Relaxed structures from a DFT study of a free-standing (001) film of 4 cation layers cut from polar orthorhombic (Pca21) Hf0.5Zr0.5O2; polar axis c, Hf and Zr in alternate planes, 1×2 cell, with 1 × (O²⁻ added on the positive face and O²⁻ taken off on the negative face) per 53 Å² cell

They can include metastable forms, forms that only their symmetry keeps from distorting, and reference structures, such as a clean host or a free molecule. Many lattices were held, and may come from another functional. Learned potentials proposed many of the starting structures, and made any amorphous part.

A film (8 Hf, 32 O and 8 Zr atoms), relaxed in r2SCAN+rVV10:
48
Lattice="5.0381 0 0 -0.0032 10.4978 0 0 0 24.4" pbc="T T F"
O 3.199 3.88 7.005
O 3.262 6.781 7.222
O 0.185 1.272 7.327
O 0.456 8.97 7.768
Hf 2.319 5.225 8.089
Zr 4.263 2.732 8.186
Zr 3.969 8.008 8.54
O 0.765 4.023 8.589
Hf 1.077 0.155 8.676
O 2.665 1.513 9.222
O 2.68 9.402 9.42
O 3.23 4.197 9.637
O 2.515 6.649 9.7
O 0.083 1.768 9.985
O 4.958 7.027 10.069
O 0.178 9.751 10.269
Zr 1.624 3.093 10.547
Hf 3.617 0.407 10.854
Zr 1.496 8.1 10.886
Hf 3.833 5.634 11.138
O 0.553 4.581 11.297
O 2.232 1.615 11.908
O 2.59 9.527 12.007
O 2.858 4.045 12.174
O 2.403 6.768 12.23
O 4.579 0.918 12.643
O 0.249 8.543 12.559
O 4.629 6.05 13.075
Hf 1.377 5.136 13.294
Hf 1.103 10.287 13.283
Zr 3.506 2.514 13.561
O 0.24 3.433 13.764
Zr 3.855 7.785 13.878
O 2.031 1.189 14.592
O 2.331 9.057 14.561
O 2.49 3.988 14.695
O 2.102 6.469 14.787
O 4.869 9.607 14.851
O 4.309 1.766 15.623
Hf 3.283 0.016 15.732
O 4.457 7.249 15.723
Zr 0.89 3.042 15.835
O 4.928 4.641 16.243
Zr 1.327 7.943 16.19
Hf 3.057 5.257 16.339
O 2.137 9.659 17.047
O 2.236 3.632 17.16
O 2.137 6.697 17.395

A film (8 Hf, 32 O and 8 Zr atoms), relaxed in r2SCAN+rVV10:
48
Lattice="5.0381 0 0 -0.0032 10.4978 0 0 0 24.2" pbc="T T F"
O 2.714 7.075 7.012
O 2.84 3.874 7.171
O 0.139 1.67 7.707
Hf 1.907 5.52 7.884
O 0.01 5.972 7.887
O 0.269 9.188 7.907
Zr 4.06 7.707 8.295
Zr 3.88 2.925 8.518
Hf 0.982 0.257 8.851
O 2.528 1.57 9.472
O 2.491 6.703 9.526
O 2.725 9.416 9.532
O 2.419 4.259 9.642
O 4.921 4.119 9.99
O 4.959 1.587 10.224
O 4.801 7.167 10.348
O 0.386 9.777 10.635
Zr 1.378 2.945 10.839
Zr 1.505 8.053 10.841
Hf 3.654 5.49 10.863
Hf 3.618 0.196 10.952
O 2.306 1.37 12.079
O 2.297 6.598 12.097
O 2.733 4.012 12.159
O 2.795 9.225 12.193
O 0.367 3.313 12.666
O 4.66 5.902 12.713
O 4.615 0.656 12.956
O 0.517 8.485 13.069
Zr 3.706 2.528 13.413
Zr 3.749 7.666 13.423
Hf 1.341 10.325 13.444
Hf 1.234 5.017 13.51
O 2.334 1.304 14.575
O 2.308 6.451 14.57
O 2.672 3.865 14.686
O 2.813 9.169 14.762
O 4.749 2.009 15.346
O 0.247 4.589 15.303
O 4.637 7.119 15.314
O 0.46 9.852 15.532
Hf 3.714 0.344 15.76
Zr 1.357 7.938 15.751
Hf 3.446 5.425 16
Zr 1.615 2.736 16.124
O 2.437 6.991 17.032
O 2.564 1.192 17.098
O 2.552 4.107 17.188

A film (8 Hf, 32 O and 8 Zr atoms), relaxed in r2SCAN+rVV10:
48
Lattice="5.0381 0 0 -0.0032 10.4978 0 0 0 24.2" pbc="T T F"
O 2.671 7.062 7.017
O 2.792 3.861 7.195
O 0.084 1.683 7.714
Hf 1.865 5.511 7.9
O 5.003 5.945 7.882
O 0.215 9.194 7.861
Zr 4.028 7.7 8.283
Zr 3.838 2.93 8.548
Hf 0.939 0.25 8.823
O 2.476 1.578 9.516
O 2.458 6.706 9.536
O 2.671 9.437 9.491
O 2.377 4.257 9.664
O 4.894 4.116 10.034
O 4.922 1.599 10.246
O 4.782 7.147 10.314
O 0.318 9.778 10.558
Zr 1.467 8.078 10.837
Hf 3.564 0.197 10.939
Zr 1.333 2.933 10.882
Hf 3.632 5.498 10.852
O 2.265 1.364 12.149
O 2.285 6.584 12.133
O 2.784 9.21 12.129
O 2.716 4 12.15
O 4.658 5.873 12.705
O 0.359 3.303 12.799
O 0.461 8.493 12.828
O 4.559 0.662 12.983
Hf 1.33 5.124 13.418
Hf 1.292 10.275 13.418
Zr 3.666 2.478 13.471
Zr 3.82 7.64 13.474
O 2.659 3.937 14.62
O 2.732 9.1 14.579
O 2.32 6.479 14.666
O 2.204 1.273 14.758
O 0.244 4.573 15.3
O 0.36 9.755 15.264
O 4.721 7.156 15.381
O 4.552 1.948 15.585
Hf 3.653 0.063 15.73
Zr 1.326 2.968 15.875
Hf 3.43 5.424 16.05
Zr 1.574 8.066 16.044
O 2.496 3.898 17.124
O 2.584 9.652 17.054
O 2.472 6.746 17.183

A film (8 Hf, 32 O and 8 Zr atoms), relaxed in r2SCAN+rVV10:
48
Lattice="5.0381 0 0 -0.0032 10.4978 0 0 0 24.2" pbc="T T F"
O 1.871 1.426 6.982
O 4.938 9.282 7.181
O 1.818 4.325 7.26
O 4.705 6.418 7.567
Hf 0.854 0.197 8.129
Zr 2.757 2.771 8.051
Zr 4.052 8.063 8.446
O 4.332 1.47 8.536
Hf 1.052 5.492 8.635
O 2.4 9.435 9.028
O 2.475 6.779 9.412
O 1.857 1.619 9.631
O 2.459 4.131 9.752
O 4.968 9.669 9.82
O 4.998 4.426 9.997
O 5.014 7.095 10.026
Hf 3.503 0.507 10.311
Zr 1.493 8.346 10.759
Hf 3.569 5.627 10.918
Zr 1.167 3.099 11.126
O 4.457 1.861 11.366
O 2.538 9.894 11.68
O 2.769 7.254 11.959
O 2.475 4.444 12.229
O 2.021 1.684 12.445
O 5.019 6.109 12.461
O 0.349 8.929 12.453
O 0.146 3.64 12.898
Zr 3.642 2.458 13.359
Hf 1.462 10.365 13.444
Zr 4.204 7.663 13.54
Hf 1.14 5.118 13.855
O 4.86 0.983 14.023
O 2.856 9.063 14.298
O 2.708 6.369 14.558
O 2.612 3.774 14.677
O 2.485 1.147 15.003
O 0.168 6.581 15.075
O 0.394 9.18 15.101
O 0.224 4.06 15.547
Hf 4.043 10.482 15.805
Zr 1.917 7.89 15.916
Hf 3.519 5.049 16.083
Zr 1.448 2.551 16.172
O 0.085 1.262 16.847
O 2.865 9.329 16.887
O 2.651 6.489 17.108
O 2.713 3.595 17.218
